Relaxed structures from a DFT study of a free-standing (112) film of 8 cation layers cut from tetragonal (P42/nmc) HfO2; indexed on a 3.6 × 3.6 × 5.2 Å cell, 1×2 cell, bare

They can include metastable forms, forms that only their symmetry keeps from distorting, and reference structures, such as a clean host or a free molecule. Many lattices were held, and may come from another functional. Learned potentials proposed many of the starting structures, and made any amorphous part.

A film (32 Hf and 64 O atoms), relaxed in r2SCAN+rVV10:
96
Lattice="5.0421 0 0 0 14.4247 0 0 0 28" pbc="T T F"
O 1.819 1.888 6.995
O 2.979 5.389 7.043
O 4.006 12.976 7.53
Hf 2.663 3.579 7.734
O 0.588 6.128 7.719
O 1.844 9.229 7.725
O 4.319 9.917 7.676
O 1.584 13.06 7.697
Hf 2.76 0.33 7.848
Hf 2.214 7.19 7.778
O 4.1 2.089 7.873
Hf 2.889 11.245 7.945
O 1.278 3.718 9.209
Hf 0.247 13.052 9.188
O 3.528 7.09 9.264
Hf 0.329 9.5 9.262
O 1.451 11.195 9.422
O 1.436 0.595 9.459
Hf 5.024 5.72 9.531
O 3.931 0.153 9.581
Hf 5.034 2.117 9.622
O 3.778 4.054 9.563
O 1.157 7.629 9.663
O 3.937 11.473 9.718
O 4.185 8.996 10.93
O 3.705 2.079 11.148
O 1.28 5.549 11.103
O 1.165 13.009 11.131
Hf 2.676 7.641 11.179
Hf 2.534 3.958 11.302
Hf 2.47 0.408 11.425
O 1.648 9.577 11.411
Hf 2.562 11.455 11.36
O 1.209 2.331 11.469
O 3.811 5.915 11.48
O 3.595 13.215 11.775
O 4.054 11.014 12.739
O 1.352 7.475 12.842
Hf 0.166 9.386 12.824
O 3.749 3.847 12.928
O 1.112 0.288 13.017
Hf 0.095 5.856 13.049
Hf 5 2.225 13.171
O 1.26 4.176 13.23
O 3.844 7.879 13.236
Hf 0.002 12.953 13.178
O 3.598 0.741 13.292
O 1.47 11.48 13.262
O 3.967 5.598 14.708
O 1.049 9.29 14.737
O 1.26 2.165 14.77
Hf 2.562 4.116 14.83
Hf 2.515 7.816 14.822
O 3.715 12.888 14.765
Hf 2.425 0.485 14.952
O 1.41 6.054 14.984
O 3.813 2.494 15.072
Hf 2.35 11.38 15.176
O 1.164 13.293 15.159
O 3.506 9.754 15.261
O 3.966 7.552 16.223
O 3.749 0.427 16.521
O 1.31 4.011 16.53
Hf 0.05 5.934 16.574
Hf 4.998 9.312 16.641
O 0.869 11.19 16.59
Hf 5.027 2.384 16.699
Hf 4.883 13.125 16.822
O 1.238 0.792 16.897
O 3.856 4.262 16.852
O 1.353 7.759 16.869
O 3.373 11.771 17.071
O 3.625 9.293 18.283
O 1.359 13.138 18.338
O 3.782 2.287 18.438
Hf 2.527 4.225 18.377
O 3.63 6.189 18.419
Hf 2.536 0.622 18.47
O 1.084 5.748 18.541
O 1.068 9.572 18.578
Hf 2.189 11.268 18.74
O 4.029 13.674 18.737
O 1.24 2.625 18.791
Hf 2.272 7.714 18.812
O 3.461 4.253 20.127
Hf 4.672 9.521 20.055
Hf 4.801 6.012 20.151
Hf 0.302 13.576 20.222
O 1.928 0.215 20.282
Hf 4.897 2.763 20.266
O 0.934 7.707 20.303
O 3.243 10.849 20.325
O 0.675 11.538 20.277
O 3.555 7.79 20.47
O 4.578 0.953 20.956
O 0.699 4.454 21.005

A film (32 Hf and 64 O atoms), relaxed in r2SCAN+rVV10:
96
Lattice="5.0421 0 0 0 14.4247 0 0 0 28.3" pbc="T T F"
O 2.306 8.936 6.984
O 4.582 11.916 7.175
O 1.9 2.411 7.258
Hf 3.206 10.624 7.734
O 2.062 13.37 7.651
O 4.075 5.619 7.808
Hf 2.851 0.769 7.917
O 4.202 2.448 8.124
Hf 2.981 7.47 8.115
O 4.435 9.095 8.139
Hf 2.798 3.974 8.172
O 1.667 5.826 8.166
Hf 0.511 12.733 8.734
O 4.554 0.085 8.902
O 1.687 10.847 9.127
Hf 0.228 5.57 9.525
O 4.185 11.258 9.633
O 1.947 0.969 9.662
O 1.41 3.74 9.692
Hf 0.171 2.017 9.788
O 1.848 8.049 9.753
O 4.27 7.3 9.883
Hf 0.295 9.388 9.897
O 3.904 4.062 10.031
O 1.487 12.961 10.69
Hf 2.772 11.409 11.12
O 4.056 1.519 11.325
O 1.341 5.836 11.298
O 3.866 9.345 11.348
Hf 2.848 7.536 11.536
Hf 2.415 0.246 11.584
Hf 2.478 4.074 11.632
O 3.785 13.175 11.648
O 1.25 10.093 11.652
O 1.401 2.271 11.84
O 3.755 5.801 12.002
O 1.422 7.797 13.015
O 3.63 11.186 13.042
O 3.734 3.456 13.12
O 1.002 14.422 13.051
Hf 4.989 1.892 13.314
Hf 0.238 6.086 13.338
Hf 0.019 9.742 13.26
O 3.961 7.924 13.444
O 1.391 4.415 13.46
Hf 4.665 12.989 13.47
O 3.53 0.412 13.622
O 1.016 11.555 13.82
O 3.925 5.609 14.817
O 1.282 2.017 14.907
Hf 2.547 7.938 14.94
Hf 2.746 3.967 14.974
O 1.095 9.381 15.09
O 1.261 6.421 15.214
O 3.617 9.845 15.244
O 3.684 12.822 15.285
O 3.821 2.266 15.358
Hf 2.55 0.45 15.507
Hf 2.197 11.347 15.477
O 1.226 13.323 15.753
O 3.848 7.611 16.426
O 1.376 4.139 16.529
Hf 0.028 6.032 16.807
Hf 0.131 2.444 16.919
O 3.933 4.273 16.916
Hf 4.783 9.434 16.903
O 3.993 0.305 17.028
O 0.923 11.094 17.028
Hf 4.816 12.847 17.188
O 1.602 1.114 17.267
O 1.172 7.98 17.384
O 3.446 11.297 17.451
Hf 2.58 4.266 18.448
O 3.676 2.34 18.555
O 3.654 6.162 18.587
O 1.114 5.766 18.723
O 3.909 8.98 18.722
O 1.274 13.243 18.679
O 0.955 3.101 18.796
Hf 2.725 0.573 18.917
Hf 2.27 7.656 19.098
O 3.811 13.208 19.125
Hf 2.484 11.48 19.499
O 1.468 9.714 19.563
O 1.285 0.955 20.293
O 3.428 4.197 20.252
Hf 4.882 2.663 20.368
Hf 4.808 5.824 20.375
Hf 0.257 13.676 20.445
Hf 4.77 9.133 20.483
O 3.896 0.831 20.729
O 1.001 7.459 20.653
O 3.976 10.947 20.695
O 3.584 7.514 20.857
O 1.534 12.328 21.06
O 0.594 4.263 21.316

A film (32 Hf and 64 O atoms), relaxed in r2SCAN+rVV10:
96
Lattice="5.0421 0 0 0 14.4247 0 0 0 27" pbc="T T F"
O 1.14 2.088 6.99
O 3.985 4.943 7.018
O 1.14 9.3 6.99
O 3.985 12.155 7.018
O 3.576 2.176 7.16
O 3.576 9.389 7.16
Hf 2.339 0.505 7.429
Hf 2.339 7.717 7.429
Hf 2.412 3.83 7.465
O 1.503 5.822 7.534
Hf 2.412 11.042 7.465
O 1.503 13.035 7.534
O 4.138 0.107 8.315
O 4.138 7.32 8.315
Hf 4.874 2.05 8.728
Hf 4.874 9.262 8.728
Hf 4.845 5.482 8.768
Hf 4.845 12.694 8.768
O 1.081 3.731 9.096
O 1.081 10.944 9.096
O 1.619 0.914 9.192
O 3.579 3.773 9.196
O 1.619 8.126 9.192
O 3.579 10.985 9.196
O 4.179 1.464 10.606
O 1.088 5.866 10.564
O 4.179 8.676 10.606
O 1.087 13.079 10.564
O 3.607 5.949 10.671
O 3.607 13.161 10.671
Hf 2.331 4.169 10.877
Hf 2.331 11.381 10.877
Hf 2.367 0.388 11.035
Hf 2.367 7.601 11.035
O 1.661 2.342 11.473
O 1.661 9.555 11.473
O 4.183 3.844 11.898
O 4.183 11.057 11.898
Hf 4.873 5.773 12.379
Hf 4.873 12.985 12.379
Hf 4.87 2.041 12.507
Hf 4.87 9.254 12.507
O 1.092 0.229 12.719
O 1.092 7.441 12.719
O 3.613 0.327 12.801
O 1.662 4.736 12.773
O 3.613 7.539 12.801
O 1.662 11.948 12.773
O 1.092 2.41 14.199
O 4.183 5.212 14.227
O 1.092 9.622 14.199
O 4.183 12.425 14.227
O 3.613 2.508 14.281
O 3.613 9.72 14.281
Hf 2.349 0.695 14.493
Hf 2.349 7.907 14.493
Hf 2.352 4.176 14.622
Hf 2.352 11.388 14.622
O 1.662 6.104 15.102
O 1.662 13.316 15.102
O 4.182 0.394 15.527
O 4.182 7.606 15.527
Hf 4.888 2.348 15.965
Hf 4.888 9.561 15.965
Hf 4.851 5.78 16.124
Hf 4.851 12.992 16.123
O 1.086 4 16.329
O 1.086 11.212 16.329
O 1.658 1.272 16.394
O 3.608 4.082 16.436
O 1.658 8.485 16.394
O 3.608 11.295 16.436
O 4.139 1.823 17.808
O 1.057 6.176 17.804
O 4.139 9.035 17.808
O 1.057 13.388 17.804
O 3.601 6.218 17.904
O 3.601 13.43 17.904
Hf 2.323 4.467 18.232
Hf 2.323 11.679 18.232
Hf 2.352 0.687 18.272
Hf 2.352 7.899 18.272
O 1.616 2.629 18.685
O 1.616 9.842 18.685
O 4.024 4.127 19.466
Hf 4.932 6.12 19.535
O 4.024 11.339 19.466
Hf 4.932 13.332 19.535
Hf 4.859 2.232 19.571
Hf 4.859 9.444 19.571
O 1.054 0.56 19.84
O 1.054 7.773 19.84
O 3.66 0.649 20.01
O 1.464 5.007 19.982
O 3.66 7.861 20.01
O 1.464 12.219 19.982
